Relaxed surfaces of Y4Rh3 (I-43d)

Miller indices refer to the conventional cell with roughly a = 8.5 Å. A slab's termination, or an adsorbate's site, needn't be the most stable one. Unless it was free, the lattice is the bulk crystal's, which may come from another functional.

A (110) slab (24 Rh and 32 Y atoms), relaxed in r2SCAN with the first 18 atoms held:
56
Lattice="7.4204 0 0 -2.4735 13.9921 0 0 0 27.4175" pbc="T T F"
Y 0.936 2.648 12.194
Y 2.173 6.146 12.194
Y 3.41 9.644 12.194
Y 4.646 13.142 12.194
Y 4.646 3.923 12.93
Y -0.301 10.919 12.93
Rh 5.565 1.312 12.951
Rh 0.618 8.308 12.951
Rh 1.855 0 13.709
Rh 4.329 6.996 13.709
Rh 1.855 3.935 14.466
Y -0.301 5.672 14.487
Rh 4.329 10.931 14.466
Y 2.173 12.668 14.487
Y 3.375 1.749 15.223
Y 7.085 1.749 15.223
Y 2.138 8.745 15.223
Y 5.848 8.745 15.223
Rh -0.449 3.695 8.123
Y 1.849 2.156 8.566
Y 4.649 9.077 8.645
Rh 3.909 0.31 8.814
Rh -0.863 7.298 8.826
Y 4.805 5.178 8.977
Y -0.204 12.204 8.963
Y 1.172 5.514 9.084
Y 3.503 12.524 9.089
Y 5.822 2.028 9.901
Rh 0.72 0.212 10.002
Rh 3.247 7.332 10.035
Y 0.896 9.044 10.007
Rh 3.134 3.578 10.532
Rh 5.462 10.829 10.523
Rh -0.657 4.597 11.025
Rh 1.764 11.624 11.03
Y 3.371 0.293 11.503
Y 5.884 7.238 11.527
Y 3.63 5.619 15.911
Y -1.43 12.621 15.853
Rh 5.831 3.975 16.401
Rh 0.803 10.909 16.372
Rh 0.279 7.287 16.919
Rh 3.285 13.764 16.96
Rh 1.845 1.115 17.297
Y 1.113 3.957 17.492
Rh 4.488 8.145 17.466
Y 3.537 10.852 17.453
Y 0.952 13.062 18.231
Y 4.396 2.503 18.258
Y -0.655 9.663 18.369
Rh -1.684 12.204 18.494
Rh 3.395 5.037 18.637
Y 5.916 5.981 18.582
Y 2.254 7.393 18.746
Y -0.113 0.752 19.015
Rh 6.61 3.423 19.324

A (110) slab (12 Rh and 16 Y atoms), relaxed in r2SCAN with the first 11 atoms held:
28
Lattice="7.4204 0 0 -2.4735 6.996 0 0 0 26.6602" pbc="T T F"
Rh 0.618 4.81 11.437
Y 5.883 3.073 11.458
Y 0.902 0 12.194
Y 4.612 0 12.194
Y 2.173 3.073 12.93
Rh 4.329 4.81 12.951
Rh -0.618 1.749 13.709
Rh 3.092 0.437 14.466
Y -0.301 4.822 14.487
Y 4.646 2.599 15.223
Y 3.41 6.097 15.223
Rh 1.598 5.288 7.943
Y 4.67 0.966 8.584
Rh 5.652 3.533 8.768
Y 0.848 2.812 8.991
Y -0.646 6.026 9.141
Y 3.411 4.806 9.891
Rh 6.844 0.592 10.064
Rh 2.864 1.649 10.551
Y 0.905 1.455 15.889
Rh 1.707 4.131 16.429
Rh -1.82 5.21 16.937
Rh 5.638 1.461 17.445
Y 0.91 6.74 17.45
Y 3.595 3.443 18.261
Y -0.254 3.539 18.406
Rh 1.647 1.593 18.543
Y 4.677 6.812 18.89

A (211) slab (18 Rh and 24 Y atoms), relaxed in r2SCAN with the first 18 atoms held:
42
Lattice="7.4204 0 0 0 12.1175 0 0 0 25.32" pbc="T T F"
Y 3.41 0 10.674
Y 7.12 6.059 10.674
Y 4.646 8.352 11.148
Y 0.936 9.824 11.148
Y 2.138 3.029 11.573
Y 5.848 3.029 11.573
Rh 0.618 0.757 12.01
Rh 4.329 5.301 12.01
Y 2.173 6.795 12.897
Rh 6.802 8.331 12.885
Rh 3.092 9.845 12.885
Y 5.883 11.381 12.897
Rh 4.329 1.515 13.322
Rh 0.618 4.544 13.322
Y 2.173 0 14.172
Y 5.883 6.059 14.172
Y 7.12 2.293 14.646
Y 3.41 3.765 14.646
Y 2.381 1.723 7.883
Y 6.091 4.336 7.883
Y 7.32 8.629 8.149
Y 3.61 9.547 8.149
Rh 5.215 6.981 8.736
Rh 1.505 11.195 8.736
Y 6.764 0.732 9.311
Y 3.054 5.327 9.311
Rh 4.27 2.607 9.397
Rh 0.56 3.452 9.397
Rh 2.043 7.802 9.747
Rh 5.753 10.374 9.747
Y 0.942 9.008 15.307
Y 4.652 9.168 15.307
Rh 3.02 6.724 15.495
Rh 6.73 11.453 15.495
Y 4.512 0.897 16.433
Rh 1.97 2.299 16.354
Rh 5.68 3.76 16.354
Y 0.802 5.161 16.433
Rh 6.494 7.325 16.525
Rh 2.784 10.852 16.525
Y 0.821 0.237 17.452
Y 4.531 5.822 17.452

A (100) slab (18 Rh and 24 Y atoms), relaxed in r2SCAN with the first 16 atoms held:
42
Lattice="8.5684 0 0 0 8.5684 0 0 0 28.1526" pbc="T T F"
Y 8.048 4.805 11.934
Y 0.52 8.048 11.934
Rh 2.142 5.355 12.455
Rh 6.426 7.497 12.455
Y 4.805 4.805 12.975
Y 3.764 8.048 12.975
Rh 4.284 2.142 13.526
Y 6.947 1.622 14.076
Y 1.622 2.663 14.076
Rh 1.071 0 14.597
Rh 7.497 4.284 14.597
Y 1.622 5.906 15.117
Y 6.947 6.947 15.117
Rh 4.284 6.426 15.668
Y 3.764 0.52 16.218
Y 4.805 3.764 16.218
Y 4.308 2.141 8.095
Rh 6.799 1.145 8.613
Rh 1.816 3.144 8.616
Y 0.913 0.489 8.668
Y 7.705 3.798 8.66
Rh 0.026 6.422 9.613
Y 2.652 5.776 9.712
Y 5.968 7.078 9.706
Rh 3.467 0.085 10.026
Rh 5.159 4.203 10.031
Rh 0.027 2.144 10.912
Y 5.925 1.645 11.049
Y 2.691 2.639 11.052
Rh 6.525 0.779 16.736
Rh 2.218 3.531 16.757
Y 8.115 3.282 17.099
Y 0.507 0.034 17.622
Rh 8.477 5.938 17.685
Y 5.8 6.847 18.203
Y 2.604 5.889 18.448
Rh 3.456 8.546 18.834
Rh 4.974 4.256 18.967
Y 5.765 1.676 19.21
Y 2.467 2.507 19.276
Rh 8.388 2.078 19.681
Y 7.696 4.577 20.095

A (310) slab (24 Rh and 32 Y atoms), relaxed in r2SCAN with the first 24 atoms held:
56
Lattice="8.5684 0 0 -4.2842 13.5478 0 0 0 25.4799" pbc="T T F"
Y 3.764 3.039 10.689
Rh 1.071 4.742 10.708
Y 3.764 6.445 10.727
Y -2.663 9.813 10.689
Y 1.622 13.219 10.727
Rh 6.426 2.371 11.046
Rh 4.284 12.532 11.046
Y 0.52 7.432 11.056
Y -1.622 12.889 11.714
Rh 3.213 8.806 12.063
Y 6.947 4.723 12.411
Rh 2.142 1.693 13.079
Rh 4.284 5.08 13.079
Y 0.52 10.18 13.069
Y 8.048 1.026 13.436
Y 1.622 4.394 13.398
Y 5.906 7.799 13.436
Y 3.764 11.167 13.398
Rh 1.071 12.87 13.417
Y 4.805 2.013 13.766
Rh 0 7.113 13.756
Rh -2.142 10.5 13.756
Y 2.663 7.47 14.424
Rh -1.071 3.387 14.772
Y 4.513 7.531 7.618
Rh 0.125 2.368 7.898
Y 2.196 4.272 7.975
Y 5.804 1.813 8.104
Y -0.522 8.653 8.072
Rh -2.937 10.171 8.092
Rh 1.885 12.518 8.109
Y -0.754 12.239 8.22
Y -4.057 12.975 8.264
Rh 4.723 4.763 8.644
Rh 1.964 7.177 8.715
Rh 2.685 1.145 8.943
Y -1.112 4.791 8.888
Y 2.675 10.005 9.501
Rh -2.2 7.186 9.709
Rh 0.038 10.534 10.23
Y 0.486 2.02 10.491
Y -1.633 12.884 14.949
Y 4.73 4.83 15.729
Rh 2.398 9.637 15.948
Rh 4.23 13.46 15.915
Y -0.54 5.79 16.041
Y 1.724 2.421 16.146
Y 1.588 12.249 16.106
Rh 2.11 5.292 16.172
Rh 5.339 7.673 16.17
Y -0.472 9.37 16.245
Rh 4.278 1.116 16.397
Y 4.972 10.598 16.588
Y 6.727 1.915 16.849
Rh -1.043 11.778 17.248
Y 3.124 7.495 17.659

A (321) slab (30 Rh and 40 Y atoms), relaxed in r2SCAN with the first 25 atoms held:
70
Lattice="7.4204 0 0 -2.4735 18.5098 0 0 0 26.7259" pbc="T T F"
Rh 6.802 0.165 11.657
Rh 3.092 3.14 12.23
Y 4.646 5.431 12.238
Y 2.173 17.027 12.206
Rh 1.855 6.941 12.516
Rh 3.092 11.569 12.516
Y 0.902 13.882 12.516
Y 4.612 13.882 12.516
Rh 5.565 8.429 12.802
Y 2.173 0.68 13.105
Y 0.936 9.935 13.105
Y 5.883 2.125 13.383
Y 0.936 4.467 13.351
Rh -0.618 16.031 13.375
Rh -0.618 12.064 13.947
Y 4.646 10.416 14.496
Rh 3.092 15.039 14.52
Y 4.646 17.33 14.528
Rh 4.329 0.331 14.806
Rh 5.565 4.958 14.806
Y -0.335 7.272 14.806
Y 3.375 7.272 14.806
Rh 0.618 1.818 15.092
Y 3.41 3.324 15.395
Y 2.173 12.579 15.395
Y 1.972 0.295 7.726
Y 2.604 8.39 7.867
Y 6.178 9.101 8.122
Rh 6.902 1.869 8.166
Rh 2.167 2.957 8.244
Y 6.26 4.673 8.239
Rh 0.419 6.908 8.314
Rh -1.598 16.221 8.307
Y 4.806 13.558 8.52
Y 0.992 15.326 8.824
Y 3.6 17.84 8.781
Rh 4.056 10.562 8.972
Rh 4.706 6.935 9.22
Y 2.292 5.239 9.71
Rh 0.88 9.488 9.929
Rh 0.927 17.953 9.859
Y 4.465 2.138 9.987
Y 1.933 11.968 9.973
Rh 3.39 15.237 10.19
Rh -0.732 13.79 10.343
Y 0.86 2.117 10.428
Rh 6.702 4.317 10.919
Y -0.317 7.244 10.902
Y -1.418 16.655 10.902
Y -1.478 11.088 11.019
Y 3.472 8.68 11.088
Y -1.525 14.105 15.645
Y 0.922 16.358 15.589
Rh 1.558 9.294 15.967
Rh 1.804 5.64 16.287
Y -0.272 3.829 16.712
Rh 5.642 8.341 16.867
Y -0.458 10.992 16.978
Rh 4.447 12.221 16.971
Y 2.226 0.619 17.143
Y 5.828 0.596 17.122
Rh -1.983 16.877 17.089
Rh 0.755 13.857 17.286
Y 4.369 5.823 17.614
Y 3.535 9.847 17.748
Y 3.282 15.101 17.675
Rh 4.64 3.031 17.754
Y 0.678 7.495 17.922
Rh 1.559 17.222 18.132
Y -0.438 15.615 18.806

A (111) slab (30 Rh and 40 Y atoms), relaxed in r2SCAN with the first 28 atoms held:
70
Lattice="12.1175 0 0 6.0588 10.4941 0 0 0 28.8694" pbc="T T F"
Rh 9.845 0.437 12.279
Rh 1.515 1.749 12.279
Rh 6.816 8.308 12.279
Y 6.059 3.498 12.562
Y 14.411 4.822 12.597
Y 9.088 6.097 12.597
Y 12.854 10.069 12.597
Rh 11.36 4.81 13.516
Rh 14.39 7.433 13.516
Rh 10.603 8.745 13.516
Y 0 0 13.799
Y 3.765 1.324 13.834
Y 9.088 2.599 13.834
Y 5.323 6.571 13.834
Rh 6.816 1.312 14.753
Rh 3.787 3.935 14.753
Rh 7.573 5.247 14.753
Y 12.118 6.996 15.036
Y 12.854 3.073 15.07
Y 8.352 8.32 15.07
Y 15.147 9.595 15.07
Rh 2.272 0.437 15.989
Rh 10.603 1.749 15.989
Rh 5.301 8.308 15.989
Y 6.059 3.498 16.272
Y 9.824 4.822 16.307
Y 15.147 6.097 16.307
Y 11.381 10.069 16.307
Y 12.868 2.345 7.936
Y 7.715 8.672 7.936
Y 15.77 9.971 7.936
Y 10.263 4.973 8.779
Y 14.797 6.402 8.779
Y 11.292 9.614 8.779
Rh 2.552 0.425 8.989
Rh 10.473 1.997 8.989
Rh 5.151 8.072 8.989
Rh 13.051 4.562 9.718
Rh 9.543 7.405 9.718
Rh 13.759 9.021 9.718
Y 8.009 1.524 10.176
Y 3.374 2.796 10.176
Y 6.793 6.174 10.176
Y 0 0 10.312
Rh 5.221 1.006 10.971
Rh 8.636 4.018 10.971
Rh 4.319 5.47 10.971
Y 12.118 6.996 11.138
Y 11.414 3.097 11.422
Y 15.846 8.336 11.422
Y 9.093 9.555 11.422
Rh 12.64 4.775 17.199
Rh 9.933 7.654 17.199
Rh 13.78 8.559 17.199
Y 0 0 17.287
Y 8.159 1.048 17.813
Y 2.887 2.905 17.813
Y 7.131 6.542 17.813
Rh 5.25 1.498 18.265
Rh 8.196 3.797 18.265
Rh 4.731 5.199 18.265
Y 12.118 6.996 18.566
Y 11.113 2.966 18.847
Y 16.11 8.141 18.847
Y 9.13 9.881 18.847
Rh 10.365 0.36 19.389
Rh 1.188 1.338 19.389
Rh 6.624 8.796 19.389
Y 6.059 3.498 19.81
Y 0 0 21.248

A (332) slab (36 Rh and 48 Y atoms), relaxed in r2SCAN with the first 32 atoms held:
84
Lattice="12.1175 0 0 0 14.209 0 0 0 27.3704" pbc="T T F"
Y 9.088 4.66 11.995
Y 3.029 11.764 11.995
Y 3.765 3.404 12.217
Y 8.352 10.509 12.217
Rh 4.544 0.323 12.439
Y 0 2.095 12.413
Rh 7.573 7.427 12.439
Y 0 9.199 12.413
Rh 3.787 6.136 12.667
Rh 8.331 13.24 12.667
Rh 6.816 3.552 13.124
Y 0.736 5.342 13.13
Rh 5.301 10.657 13.124
Y 11.381 12.447 13.13
Y 9.088 1.431 13.822
Y 3.029 8.535 13.822
Y 2.293 0.175 14.044
Y 9.824 7.28 14.044
Y 6.059 5.97 14.24
Y 6.059 13.074 14.24
Rh 10.603 4.198 14.266
Rh 1.515 11.303 14.266
Rh 2.272 2.906 14.494
Rh 9.845 10.011 14.494
Rh 11.36 0.323 14.951
Y 5.323 2.113 14.957
Rh 0.757 7.427 14.951
Y 6.795 9.217 14.957
Y 3.029 5.306 15.649
Y 9.088 12.41 15.649
Y 8.352 4.05 15.871
Y 3.765 11.155 15.871
Y 5.308 0.055 8.003
Y 6.81 7.16 8.003
Y 7.806 2.91 8.538
Y 3.554 4.311 8.531
Y 4.311 10.014 8.538
Y 8.563 11.416 8.531
Rh 4.457 7.034 9.134
Rh 7.661 14.139 9.134
Rh 8.616 5.442 9.331
Rh 3.502 12.546 9.331
Y 11.327 4.229 9.454
Y 0.79 11.333 9.454
Rh 5.176 2.522 9.552
Rh 6.942 9.627 9.552
Y 2.718 0.917 10.182
Y 9.399 8.021 10.182
Y 1.973 6.848 10.382
Y 10.145 13.952 10.382
Rh 1.616 3.902 10.586
Rh 10.502 11.007 10.586
Rh 9.574 2.371 10.678
Y 6.1 5.244 10.682
Rh 2.543 9.475 10.678
Y 6.018 12.349 10.682
Rh 11.316 6.496 11.286
Rh 0.801 13.601 11.286
Y 6.822 1.382 11.419
Y 5.295 8.486 11.419
Y 0.014 2.815 15.984
Y 12.103 9.92 15.984
Rh 7.748 1.022 16.171
Rh 4.37 8.127 16.171
Rh 8.227 7.007 16.254
Rh 3.89 14.112 16.254
Rh 5.485 4.234 16.595
Rh 6.633 11.338 16.595
Y 11.046 6.106 17.011
Y 1.072 13.21 17.011
Y 3.051 2.362 17.565
Y 5.972 6.597 17.65
Y 9.067 9.467 17.565
Y 6.146 13.701 17.65
Rh 1.377 4.83 17.69
Rh 10.74 11.935 17.69
Y 10.058 0.684 17.777
Y 2.06 7.788 17.777
Rh 10.234 3.478 17.868
Rh 1.884 10.582 17.868
Rh 0.576 1.439 18.311
Rh 11.542 8.543 18.311
Y 0.046 3.675 19.579
Y 12.071 10.78 19.579

A (411) slab (36 Rh and 48 Y atoms), relaxed in r2SCAN with the first 33 atoms held:
84
Lattice="12.1175 0 0 -6.0588 12.8526 0 0 0 27.6345" pbc="T T F"
Y 9.824 2.316 11.689
Y 6.795 8.742 11.689
Rh 4.544 10.353 11.675
Rh -2.272 7.854 11.927
Y 6.059 12.659 11.906
Y 3.029 1.275 12.425
Rh 0.757 2.856 12.432
Y -0.736 5.172 12.699
Rh 1.515 6.783 12.685
Y 2.293 11.598 12.699
Rh 8.331 4.284 12.937
Y 0 9.089 12.916
Y -3.029 10.557 13.435
Rh -0.757 12.139 13.442
Y 6.795 1.602 13.709
Rh 4.544 3.213 13.695
Y 3.765 8.028 13.709
Rh 9.845 0.714 13.947
Y 6.059 5.519 13.926
Y -3.029 6.987 14.445
Rh 6.816 8.568 14.452
Y 2.293 4.458 14.719
Y 5.323 10.884 14.719
Rh -4.544 12.496 14.704
Y 0 1.949 14.936
Rh 2.272 9.996 14.957
Y 9.088 3.417 15.455
Rh -0.757 4.998 15.462
Y 3.765 0.888 15.728
Y 0.736 7.314 15.728
Rh -1.515 8.925 15.714
Y 0 11.231 15.945
Rh 3.787 6.426 15.967
Y 4.223 3.717 7.972
Rh 3.49 9.199 8.145
Y 5.285 7.041 8.46
Y 8.759 2.704 8.56
Rh 6.677 4.637 8.65
Y 2.112 0.217 8.923
Rh 2.604 5.782 8.963
Y 5.78 10.507 8.95
Rh 7.557 8.413 9.148
Y 2.729 11.646 9.283
Rh 11.239 0.673 9.43
Y 0.603 3.17 9.577
Y -2.145 9.495 9.73
Y 0.147 6.792 9.84
Rh 3.377 2.322 9.971
Rh -1.616 4.501 10.035
Rh 0.618 9.928 10.305
Y 8.32 5.974 10.531
Rh 7.752 0.988 10.64
Y 3.039 8.363 10.559
Rh -3.935 11.213 10.725
Y -0.67 12.45 10.687
Y 6.083 3.272 10.884
Rh 5.495 6.229 11.15
Y 3.061 4.874 11.433
Rh 7.063 1.509 16.591
Y 5.379 3.73 16.718
Y -3.776 10.192 16.678
Y 3.114 12.569 16.685
Y 6.127 7.575 16.855
Rh 2.484 2.999 17.135
Rh 10.575 1.985 17.329
Rh 7.677 5.189 17.35
Rh 5.501 10.493 17.48
Y 2.969 9.055 17.612
Y 0.668 0.213 17.657
Y -2.079 6.509 17.669
Y 0.173 4.052 17.87
Rh -2.695 12.297 18.322
Rh 0.665 6.999 18.398
Rh 1.265 11.048 18.394
Y 3.226 5.703 18.562
Rh 8.221 8.176 18.725
Y -0.953 9.496 18.727
Y 5.885 0.372 18.795
Y 8.376 2.906 18.754
Rh 5.638 3.267 19.313
Rh 4.954 7.891 19.263
Y 3.152 2.042 19.479
Y 6.669 5.956 19.837
Y 6.727 9.986 19.781
